Relaxed crystal structures

Y3TaPt12 (P4/mmm), relaxed in r2SCAN:
{"group": "P4/mmm", "cell": {"a": 4.063, "c": 16.267}, "sites": [["Y", "1a", 0, 0, 0], ["Y", "2g", 0, 0, 0.2515], ["Ta", "1b", 0, 0, 0.5], ["Pt", "1c", 0.5, 0.5, 0], ["Pt", "1d", 0.5, 0.5, 0.5], ["Pt", "2h", 0.5, 0.5, 0.2568], ["Pt", "4i", 0, 0.5, 0.1274], ["Pt", "4i", 0, 0.5, 0.3855]]}

TaPt12In3 (P4/mmm), relaxed in r2SCAN:
{"group": "P4/mmm", "cell": {"a": 4.004, "c": 15.995}, "sites": [["Ta", "1a", 0, 0, 0], ["Pt", "1c", 0.5, 0.5, 0], ["Pt", "1d", 0.5, 0.5, 0.5], ["Pt", "2h", 0.5, 0.5, 0.2463], ["Pt", "4i", 0, 0.5, 0.1182], ["Pt", "4i", 0, 0.5, 0.3744], ["In", "1b", 0, 0, 0.5], ["In", "2g", 0, 0, 0.2511]]}

TaPt12Al3 (P4/mmm), relaxed in r2SCAN:
{"group": "P4/mmm", "cell": {"a": 3.916, "c": 15.597}, "sites": [["Ta", "1a", 0, 0, 0], ["Pt", "1c", 0.5, 0.5, 0], ["Pt", "1d", 0.5, 0.5, 0.5], ["Pt", "2h", 0.5, 0.5, 0.2508], ["Pt", "4i", 0, 0.5, 0.1253], ["Pt", "4i", 0, 0.5, 0.3764], ["Al", "1b", 0, 0, 0.5], ["Al", "2g", 0, 0, 0.2589]]}

TaPt12Sn3 (P4/mmm), relaxed in r2SCAN:
{"group": "P4/mmm", "cell": {"a": 4.009, "c": 16.109}, "sites": [["Ta", "1a", 0, 0, 0], ["Pt", "1c", 0.5, 0.5, 0], ["Pt", "1d", 0.5, 0.5, 0.5], ["Pt", "2h", 0.5, 0.5, 0.2454], ["Pt", "4i", 0, 0.5, 0.1176], ["Pt", "4i", 0, 0.5, 0.374], ["Sn", "1b", 0, 0, 0.5], ["Sn", "2g", 0, 0, 0.2522]]}

TaPt12Ag3 (P4/mmm), relaxed in r2SCAN:
{"group": "P4/mmm", "cell": {"a": 3.977, "c": 15.801}, "sites": [["Ta", "1a", 0, 0, 0], ["Pt", "1c", 0.5, 0.5, 0], ["Pt", "1d", 0.5, 0.5, 0.5], ["Pt", "2h", 0.5, 0.5, 0.2487], ["Pt", "4i", 0, 0.5, 0.1201], ["Pt", "4i", 0, 0.5, 0.3748], ["Ag", "1b", 0, 0, 0.5], ["Ag", "2g", 0, 0, 0.2499]]}
